Relaxed structures: I4/mcm CuAl2(211) on P-3m1 NiTe2(0001)

2 cells of CuAl2(211) on 6 of NiTe2(0001), with [01-1] along [11-20]; the film is strained by +4.7% and +0.0% in the plane and −2.0% along its normal. The learned potential PET-MAD placed the film on the substrate, for up to three pairs of terminations. DFT then relaxed up to 6 Å on each side of the interface, with the rest of the substrate held and the rest of the film rigid, and the same atoms of each slab alone.

The interface (40 Al, 20 Cu, 18 Ni and 36 Te atoms), relaxed in r2SCAN+rVV10:
114
Lattice="-7.6981 0 0 1.9245 -10.0001 0 0 0 40.32" pbc="T T F"
Te -3.849 -8.894 7.397
Te 0 -8.894 7.397
Te -5.774 -5.561 7.397
Te -1.925 -5.561 7.397
Te -3.849 -2.228 7.397
Te 0 -2.228 7.397
Ni -3.848 -6.674 8.723
Ni 0.001 -6.674 8.723
Ni -5.773 -3.341 8.723
Ni -1.924 -3.341 8.723
Ni -3.848 -0.007 8.723
Ni 0.001 -0.007 8.723
Te -5.775 -7.783 10.002
Te -1.926 -7.783 10.002
Te -3.85 -4.45 10.002
Te -0.001 -4.45 10.002
Te -5.775 -1.116 10.002
Te -1.926 -1.116 10.002
Te -3.849 -8.889 12.736
Te 0 -8.889 12.736
Te -5.773 -5.556 12.736
Te -1.924 -5.556 12.736
Te -3.849 -2.222 12.736
Te 0 -2.222 12.736
Ni -3.849 -6.667 14.038
Ni 0 -6.667 14.038
Ni -5.774 -3.333 14.038
Ni -1.925 -3.333 14.038
Ni -3.849 0 14.038
Ni 0 0 14.038
Te -5.774 -7.778 15.34
Te -1.924 -7.778 15.34
Te -3.849 -4.444 15.34
Te 0 -4.444 15.34
Te -5.774 -1.111 15.34
Te -1.924 -1.111 15.34
Te -1.899 -5.514 17.845
Te 0.015 -2.227 17.835
Te -3.885 -8.845 18.046
Te -3.825 -2.23 17.956
Te 0.047 -8.882 18.053
Te -5.718 -5.636 18.052
Ni -5.777 -3.354 19.232
Ni -1.92 -3.34 19.187
Ni -3.744 -6.62 19.252
Ni -0.013 -6.648 19.294
Ni -0.017 -0.059 19.288
Ni -3.845 -0.016 19.299
Te -0.058 -4.41 20.502
Te -5.79 -1.141 20.472
Te -1.901 -7.731 20.6
Te -3.91 -4.514 20.697
Te -1.997 -1.174 20.72
Te -5.896 -7.907 21.215
Cu -4.487 -6.25 22.711
Cu -5.395 -1.314 22.9
Al 0.459 -9.433 23.09
Al -0.469 -4.381 23.158
Al -3.035 -2.055 23.229
Al -2.08 -7.124 23.298
Al -4.291 -8.9 23.385
Al -5.308 -3.764 23.412
Al 0.931 -6.538 23.718
Al 0.046 -1.596 23.724
Cu -2.934 -4.723 23.816
Cu -1.964 -9.703 23.911
Cu -0.525 -8.138 25.012
Cu -1.534 -3.11 24.976
Al -4.396 -6.302 25.219
Al -5.322 -1.297 25.337
Al -5.864 -9.022 25.584
Al -1.408 -5.711 25.645
Al -6.873 -4.031 25.649
Al -2.353 -0.719 25.651
Al -2.897 -8.499 25.949
Al -3.869 -3.55 25.919
Cu 0.934 -6.62 26.209
Cu -0.03 -1.626 26.222
Cu -5.3 -5.107 27.363
Cu -6.278 -0.08 27.368
Al -0.519 -8.201 27.573
Al -1.488 -3.203 27.561
Al -2.955 -5.98 27.885
Al -3.917 -0.98 27.885
Al -5.223 -7.651 27.957
Al -6.185 -2.651 27.957
Al 0.02 -5.417 28.23
Al -0.942 -0.417 28.23
Cu -2.876 -8.523 28.457
Cu -3.839 -3.523 28.457
Cu -1.43 -6.973 29.639
Cu -2.392 -1.973 29.639
Al -5.279 -5.066 29.887
Al -6.242 -0.066 29.887
Al 0.909 -7.86 30.115
Al -0.053 -2.86 30.115
Al -1.348 -9.573 30.177
Al -2.31 -4.573 30.177
Al -3.803 -7.319 30.481
Al -4.765 -2.319 30.481
Cu 0.066 -5.409 30.757
Cu -0.897 -0.409 30.757
Cu -5.239 -8.832 31.989
Cu -6.201 -3.832 31.989
Al -1.516 -6.76 32.218
Al -2.478 -1.76 32.218
Al -6.016 -6.414 32.359
Al -6.979 -1.414 32.359
Al -2.834 -9.573 32.483
Al -3.797 -4.573 32.483
Al -0.01 -9.014 32.577
Al -0.972 -4.014 32.577
Cu -3.771 -7.119 32.947
Cu -4.734 -2.119 32.947

The strained slab of I4/mcm CuAl2(211) alone (40 Al and 20 Cu atoms), relaxed in r2SCAN+rVV10:
60
Lattice="-7.6981 0 0 1.9245 -10.0001 0 0 0 24" pbc="T T F"
Cu -4.399 -6.352 6.955
Cu -5.362 -1.352 6.955
Al 0.533 -9.598 7.35
Al -4.363 -8.874 7.425
Al -0.429 -4.598 7.351
Al -5.325 -3.874 7.425
Al -2.138 -7.086 7.53
Al -3.1 -2.085 7.53
Al 1.068 -6.851 7.65
Al 0.106 -1.85 7.65
Cu -1.981 -9.691 7.918
Cu -2.943 -4.691 7.918
Cu -0.547 -8.142 9.111
Cu -1.509 -3.142 9.111
Al -4.375 -6.244 9.405
Al -5.337 -1.244 9.405
Al -5.865 -8.989 9.719
Al -6.827 -3.988 9.719
Al -1.415 -5.697 9.807
Al -2.378 -0.697 9.807
Al -2.899 -8.512 10.021
Al -3.861 -3.512 10.021
Cu 0.944 -6.59 10.219
Cu -0.019 -1.59 10.219
Cu -5.325 -5.065 11.462
Cu -6.288 -0.065 11.462
Al -0.517 -8.145 11.656
Al -1.48 -3.145 11.656
Al -5.226 -7.604 12.041
Al -2.958 -5.932 11.969
Al -6.189 -2.603 12.041
Al -3.921 -0.932 11.969
Al 0.017 -5.369 12.314
Al -0.945 -0.369 12.314
Cu -2.88 -8.476 12.541
Cu -3.842 -3.476 12.541
Cu -1.433 -6.925 13.723
Cu -2.395 -1.925 13.723
Al -5.283 -5.018 13.971
Al -6.245 -0.018 13.971
Al 0.906 -7.812 14.199
Al -0.057 -2.812 14.199
Al -1.351 -9.525 14.26
Al -2.313 -4.525 14.26
Al -3.806 -7.271 14.565
Al -4.768 -2.271 14.565
Cu 0.062 -5.361 14.841
Cu -0.9 -0.361 14.841
Cu -5.242 -8.784 16.072
Cu -6.204 -3.784 16.072
Al -1.519 -6.712 16.302
Al -2.481 -1.712 16.302
Al -6.02 -6.366 16.443
Al -6.982 -1.366 16.443
Al -2.838 -9.526 16.566
Al -3.8 -4.526 16.566
Al -0.013 -8.967 16.66
Al -0.976 -3.967 16.66
Cu -3.775 -7.071 17.031
Cu -4.737 -2.071 17.031
